Relaxed structures: Cu(001) on VC(001) (rock salt structure)

The metal film is strained to fit the substrate, and the learned potential PET-MAD placed it. DFT then relaxed the substrate's upper half and the film's two nearest planes, with the rest of the film rigid.

The substrate's slab alone (40 C and 40 V atoms), relaxed in r2SCAN+rVV10:
80
Lattice="2.9262 8.7786 0 -8.7786 2.9262 0 0 0 24.7156" pbc="T T F"
C -4.39 1.463 5.5
C -1.464 1.463 5.5
C -7.316 4.389 5.5
C -4.39 4.389 5.5
C -1.464 4.389 5.5
C 1.462 4.389 5.5
C -4.39 7.315 5.5
C -1.464 7.315 5.5
C 1.462 7.315 5.5
C -4.39 10.241 5.5
V 0 0 5.676
V -5.853 2.926 5.676
V -2.927 2.926 5.676
V 0 2.926 5.676
V -5.853 5.852 5.676
V -2.927 5.852 5.676
V 0 5.852 5.676
V -5.853 8.778 5.676
V -2.927 8.778 5.676
V 0 8.778 5.676
C 0 0 7.616
V -4.389 1.463 7.617
V -1.463 1.463 7.617
C -5.852 2.926 7.616
C -2.926 2.926 7.616
C 0 2.926 7.616
V -7.316 4.389 7.617
V -4.389 4.389 7.617
V -1.463 4.389 7.617
V 1.463 4.389 7.617
C -5.852 5.852 7.616
C -2.926 5.853 7.616
C 0 5.853 7.616
V -4.389 7.316 7.617
V -1.463 7.316 7.617
V 1.463 7.316 7.617
C -5.852 8.779 7.616
C -2.926 8.779 7.616
C 0 8.779 7.616
V -4.389 10.242 7.617
V 0.001 0.001 9.633
V -5.852 2.927 9.633
V -2.926 2.927 9.633
V 0.001 2.927 9.633
V -5.852 5.853 9.633
V -2.926 5.853 9.633
V 0.001 5.853 9.633
V -5.852 8.779 9.633
V -2.926 8.779 9.633
V 0.001 8.779 9.633
C -4.389 1.464 9.716
C -1.462 1.464 9.716
C -7.315 4.39 9.716
C -4.389 4.39 9.716
C -1.463 4.39 9.716
C 1.464 4.39 9.716
C -4.389 7.316 9.716
C -1.463 7.316 9.716
C 1.464 7.316 9.716
C -4.389 10.242 9.716
V -4.389 1.464 11.629
V -1.462 1.464 11.629
V -7.315 4.39 11.629
V -4.389 4.39 11.629
V -1.462 4.39 11.629
V 1.464 4.39 11.629
V -4.389 7.316 11.629
V -1.462 7.316 11.629
V 1.464 7.316 11.629
V -4.389 10.242 11.629
C 0.001 0.001 11.796
C -5.852 2.927 11.796
C -2.926 2.927 11.796
C 0.001 2.927 11.796
C -5.852 5.853 11.796
C -2.926 5.853 11.796
C 0.001 5.853 11.796
C -5.852 8.779 11.796
C -2.926 8.779 11.796
C 0.001 8.779 11.796

The strained film alone (52 Cu atoms), relaxed in r2SCAN+rVV10:
52
Lattice="2.9262 8.7786 0 -8.7786 2.9262 0 0 0 24.7156" pbc="T T F"
Cu -2.076 1.777 14.148
Cu -5.678 2.227 14.148
Cu -0.05 3.353 14.148
Cu -3.652 3.803 14.148
Cu -7.253 4.253 14.148
Cu -1.626 5.379 14.148
Cu -5.228 5.829 14.148
Cu 0.4 6.954 14.148
Cu -3.202 7.405 14.148
Cu -6.803 7.855 14.148
Cu 2.426 8.53 14.148
Cu -1.176 8.98 14.148
Cu -4.777 9.43 14.148
Cu -0.275 1.553 15.841
Cu -3.876 2.003 15.841
Cu -1.85 3.579 15.841
Cu -5.452 4.029 15.841
Cu 0.176 5.154 15.841
Cu -3.426 5.605 15.841
Cu -7.027 6.055 15.841
Cu 2.201 6.73 15.841
Cu -1.4 7.18 15.841
Cu -5.002 7.63 15.841
Cu 0.626 8.756 15.841
Cu -2.976 9.206 15.841
Cu -4.551 11.232 15.841
Cu -2.075 1.78 17.619
Cu -5.676 2.23 17.619
Cu -0.049 3.355 17.619
Cu -3.651 3.805 17.619
Cu -7.252 4.256 17.619
Cu -1.625 5.381 17.619
Cu -5.226 5.831 17.619
Cu 0.401 6.957 17.619
Cu -3.2 7.407 17.619
Cu -6.802 7.857 17.619
Cu 2.427 8.532 17.619
Cu -1.175 8.982 17.619
Cu -4.776 9.433 17.619
Cu -0.274 1.554 19.399
Cu -3.876 2.005 19.399
Cu -1.85 3.58 19.399
Cu -5.451 4.03 19.399
Cu 0.176 5.156 19.399
Cu -3.426 5.606 19.399
Cu -7.027 6.056 19.399
Cu 2.202 6.731 19.399
Cu -1.4 7.182 19.399
Cu -5.001 7.632 19.399
Cu 0.626 8.757 19.399
Cu -2.975 9.207 19.399
Cu -4.551 11.233 19.399
